Relaxed structures from a DFT study of self-trapped holes (a peroxide at charge +2) in amorphous In-Ga-Zn oxide (In:Ga:Zn = 5:1:3)

They can include metastable forms and reference structures, such as a clean host or a free molecule. Learned potentials proposed many of the starting structures, and made any amorphous part.

A periodic cell (Ga8In40O96Zn24, charge +1, net moment 1 μB), relaxed in HSE06:
168
Lattice="12.8931 0 0 0 12.8931 0 0 0 12.8931" pbc="T T T"
O 7.238 10.812 0.11
O 7.635 3.106 0.168
O 4.143 10.006 0.191
Zn 9.248 1.946 0.273
O 5.802 7.861 0.384
O 12.054 8.567 0.513
O 12.422 0.318 0.725
In 1.37 4.724 0.681
O 3.221 5.915 0.929
O 8.943 8.443 0.942
In 6.268 1.626 0.99
O 12.54 3.078 1.01
O 4.336 2.666 1.051
In 3.784 7.921 1.195
O 8.28 0.577 1.309
Zn 0.579 7.713 1.391
Zn 0.901 11.961 1.53
O 9.618 5.581 1.58
O 12.651 5.867 1.57
O 6.179 5.312 1.725
Zn 7.085 8.786 1.678
In 10.826 9.811 1.709
Zn 4.504 11.229 1.702
In 8.02 4.219 1.947
O 9.767 2.898 1.969
In 7.545 11.643 2.045
O 5.583 12.816 1.98
In 4.253 4.532 2.115
Ga 12.487 1.549 2.219
Zn 2.849 1.944 2.186
In 11.259 4.358 2.319
Ga 9.394 7.218 2.256
O 2.265 3.802 2.365
O 2.017 8.116 2.548
O 1.341 0.793 2.63
O 6.018 10.183 2.563
O 12.584 10.754 2.603
O 2.716 11.204 2.562
O 9.235 10.596 2.814
O 7.023 2.51 2.974
O 11.09 0.583 3.143
O 4.685 7.839 3.127
In 9.1 1.297 3.195
O 7.853 7.698 3.226
O 10.664 8.099 3.264
O 12.42 2.999 3.63
In 6.216 6.452 3.639
In 1.476 9.828 3.703
O 3.909 1.48 3.797
Zn 1.147 4.128 3.868
Zn 5.688 0.496 4
O 7.766 4.997 3.98
O 7.646 12.786 4.041
O 4.44 5.293 4.13
In 2.761 12.597 4.141
O 10.776 5.35 4.223
In 2.93 7.005 4.237
Zn 9.089 9.197 4.233
In 11.921 11.97 4.258
In 5.123 9.634 4.388
O 1.108 5.939 4.487
In 12.146 6.918 4.508
O 0.08 8.788 4.784
O 1.045 11.575 4.941
In 7.192 3.165 4.982
O 3.123 9.098 4.962
O 4.652 11.657 4.965
O 9.231 2.337 5.077
Zn 8.941 6.026 5.09
O 7.232 9.867 5.183
O 10.72 10.475 5.274
Zn 12.886 2.335 5.519
Zn 10.445 3.913 5.501
O 1.711 3.254 5.556
In 3.662 2.329 5.71
O 5.954 7.488 5.656
O 5.829 1.741 5.816
In 7.867 11.732 5.761
O 12.139 0.551 5.853
O 8.917 7.795 5.939
O 2.843 0.456 6.147
O 3.095 6.635 6.366
O 6.678 4.509 6.468
In 5.017 5.791 6.516
Ga 7.271 8.513 6.456
Zn 2.027 4.934 6.625
O 11.822 7.113 6.625
In 12.141 9.3 6.582
In 10.258 1.218 6.759
O 11.545 3.017 6.837
O 9.457 5.075 6.775
Zn 2.869 8.588 6.852
O 9.575 12.057 6.865
In 0.963 12.569 6.897
O 3.879 3.936 6.98
In 4.185 11.851 7.122
O 6.505 12.035 7.285
In 9.943 7.07 7.713
O 1.111 8.699 7.717
O 4.268 9.74 7.669
O 12.507 11.102 7.661
In 6.476 1.29 7.848
O 8.521 2.013 7.763
In 7.98 4.283 8.076
O 7.315 9.177 8.144
Zn 11.917 4.263 8.233
O 0.887 5.126 8.218
O 10.767 9.024 8.231
O 2.292 11.626 8.227
O 1.098 1.307 8.259
O 4.57 0.593 8.507
In 0.063 7.034 8.487
O 5.174 5.719 8.62
In 10.661 11.134 8.638
Ga 4.632 3.959 8.685
O 10.919 0.743 8.829
O 6.243 3.149 9.02
O 11.189 5.872 9.048
O 8.368 6.328 8.982
Zn 2.834 1.229 9.112
In 7.281 11.146 9.056
In 1.009 10.257 9.182
Ga 12.555 1.479 9.304
Ga 4.357 9.652 9.473
Zn 7.2 7.802 9.565
O 7.217 0.389 9.696
O 3.267 3.255 9.684
In 9.079 1.353 9.804
O 12.534 3.253 9.899
O 8.726 3.537 10.028
O 9.132 11.401 9.986
In 1.528 4.439 10.19
O 2.601 6.313 10.206
O 5.506 10.972 10.249
Zn 4.511 6.357 10.315
O 0.288 8.24 10.275
O 5.23 8.204 10.292
O 2.735 9.813 10.379
O 12.131 10.86 10.403
Zn 5.274 0.273 10.481
In 9.687 5.417 10.589
O 3.304 0.802 11.039
O 0.004 0.863 11.029
O 7.817 8.954 11.048
In 6.906 3.644 11.155
Ga 1.524 7.276 11.289
In 11.562 9.058 11.434
O 5.129 4.76 11.512
O 10.464 7.273 11.492
O 10.241 1.288 11.647
Zn 1.686 0.184 11.687
O 5.756 1.8 11.717
O 7.806 5.804 11.72
In 3.877 2.809 11.796
O 0.549 5.799 11.836
Zn 8.727 10.612 11.801
In 11.976 2.742 11.935
In 5.951 9.544 11.939
O 1.878 3.399 12.033
O 10.805 4.436 12.045
In 11.544 12.376 11.959
Zn 8.624 7.554 12.171
Ga 2.537 10.054 12.192
O 10.505 10.683 12.599
O 1.445 11.423 12.586
Zn 11.613 6.119 12.679
O 2.054 8.313 12.702
Zn 6.142 6 12.763
